Relaxed structures: P4/mmm TiAl(101) on P63/mmc BN(0001)

3 cells of TiAl(101) on 8 of BN(0001), with [10-1] along [11-20]; the film is strained by +3.0% and +1.4% in the plane and −0.8% along its normal. The learned potential PET-MAD placed the film on the substrate, for up to three pairs of terminations. DFT then relaxed up to 6 Å on each side of the interface, with the rest of the substrate held and the rest of the film rigid, and the same atoms of each slab alone.

The interface (15 Al, 48 B, 48 N and 15 Ti atoms), relaxed in r2SCAN+rVV10:
126
Lattice="5.0046 0 0 0 8.6682 0 0 0 43.2" pbc="T T F"
N 1.268 0.723 6.562
N 3.77 0.723 6.562
B 0.017 1.445 6.562
B 2.519 1.445 6.562
N 0.017 2.89 6.562
N 2.519 2.89 6.562
B 1.268 3.612 6.562
B 3.77 3.612 6.562
N 1.268 5.057 6.562
N 3.77 5.057 6.562
B 0.017 5.779 6.562
B 2.519 5.779 6.562
N 0.017 7.224 6.562
N 2.519 7.224 6.562
B 1.268 7.946 6.562
B 3.77 7.946 6.562
B 1.242 0.713 9.885
B 3.744 0.713 9.885
N 2.493 1.436 9.885
N 4.995 1.436 9.885
B 2.493 2.88 9.885
B 4.995 2.88 9.885
N 1.241 3.603 9.885
N 3.744 3.603 9.885
B 1.242 5.047 9.885
B 3.744 5.047 9.885
N 2.493 5.77 9.885
N 4.995 5.77 9.885
B 2.493 7.214 9.885
B 4.995 7.214 9.885
N 1.241 7.937 9.885
N 3.744 7.937 9.885
N 1.251 0.722 13.254
N 3.753 0.722 13.254
B 0 1.445 13.254
B 2.502 1.445 13.254
N 0 2.889 13.254
N 2.502 2.889 13.254
B 1.251 3.612 13.254
B 3.753 3.612 13.254
N 1.251 5.056 13.254
N 3.753 5.056 13.254
B 0 5.779 13.254
B 2.502 5.779 13.254
N 0 7.223 13.254
N 2.502 7.223 13.254
B 1.251 7.946 13.254
B 3.753 7.946 13.254
B 1.251 0.722 16.489
B 3.753 0.722 16.489
N 0 1.445 16.489
N 2.502 1.445 16.489
B 0 2.889 16.489
B 2.502 2.889 16.489
N 1.251 3.612 16.489
N 3.753 3.612 16.489
B 1.251 5.056 16.489
B 3.753 5.056 16.489
N 0 5.779 16.489
N 2.502 5.779 16.489
B 0 7.223 16.489
B 2.502 7.223 16.489
N 1.251 7.946 16.489
N 3.753 7.946 16.489
N 1.239 0.713 19.844
N 3.741 0.712 19.845
B 2.49 1.435 19.844
B 4.992 1.435 19.844
N 2.491 2.88 19.843
N 4.993 2.88 19.842
B 1.239 3.602 19.843
B 3.742 3.602 19.843
N 1.239 5.047 19.843
N 3.741 5.047 19.844
B 2.49 5.769 19.844
B 4.993 5.769 19.844
N 2.49 7.214 19.846
N 4.993 7.214 19.846
B 1.239 7.937 19.846
B 3.741 7.936 19.845
B 1.22 0.7 23.229
B 3.723 0.701 23.24
N 2.472 1.423 23.224
N 4.974 1.423 23.218
B 2.47 2.868 23.209
B 4.975 2.867 23.208
N 1.22 3.59 23.192
N 3.723 3.59 23.21
B 1.22 5.033 23.209
B 3.723 5.035 23.213
N 2.472 5.756 23.221
N 4.974 5.756 23.215
B 2.47 7.201 23.241
B 4.976 7.201 23.241
N 1.221 7.924 23.228
N 3.723 7.924 23.267
Al 1.18 0.689 27.044
Al 1.18 3.578 27.035
Al 1.18 6.469 27.04
Ti 3.709 2.133 27.143
Ti 3.709 5.022 27.139
Ti 3.709 7.913 27.139
Al 4.614 0.688 29.367
Ti 2.109 2.134 29.379
Al 4.614 3.578 29.366
Ti 2.109 5.023 29.378
Al 4.614 6.467 29.366
Ti 2.108 7.912 29.379
Al 3.011 0.69 31.663
Ti 0.51 2.132 31.66
Al 3.011 3.579 31.663
Ti 0.51 5.021 31.66
Al 3.011 6.469 31.663
Ti 0.51 7.911 31.66
Al 1.393 0.689 33.949
Ti 3.894 2.131 33.928
Al 1.393 3.579 33.949
Ti 3.894 5.021 33.928
Al 1.393 6.468 33.949
Ti 3.894 7.91 33.928
Ti 2.272 2.132 36.17
Ti 2.272 5.021 36.17
Ti 2.272 7.911 36.17
Al 4.8 0.685 36.284
Al 4.8 3.575 36.284
Al 4.8 6.464 36.284

The strained slab of P4/mmm TiAl(101) alone (15 Al and 15 Ti atoms), relaxed in r2SCAN+rVV10:
30
Lattice="5.0046 0 0 0 8.6682 0 0 0 22.4" pbc="T T F"
Al 1.171 0.692 6.575
Al 1.171 3.581 6.574
Al 1.171 6.47 6.575
Ti 3.698 2.137 6.685
Ti 3.699 5.026 6.684
Ti 3.698 7.914 6.685
Al 4.596 0.693 8.905
Ti 2.091 2.138 8.917
Al 4.596 3.582 8.905
Ti 2.091 5.027 8.917
Al 4.596 6.471 8.905
Ti 2.091 7.916 8.917
Al 2.987 0.695 11.201
Ti 0.486 2.136 11.199
Al 2.987 3.584 11.201
Ti 0.486 5.026 11.199
Al 2.987 6.473 11.201
Ti 0.486 7.915 11.199
Al 1.369 0.694 13.487
Ti 3.87 2.136 13.466
Al 1.369 3.583 13.487
Ti 3.87 5.025 13.466
Al 1.369 6.473 13.487
Ti 3.87 7.914 13.466
Ti 2.248 2.136 15.709
Ti 2.248 5.026 15.709
Ti 2.248 7.915 15.709
Al 4.776 0.69 15.823
Al 4.776 3.579 15.823
Al 4.776 6.468 15.823
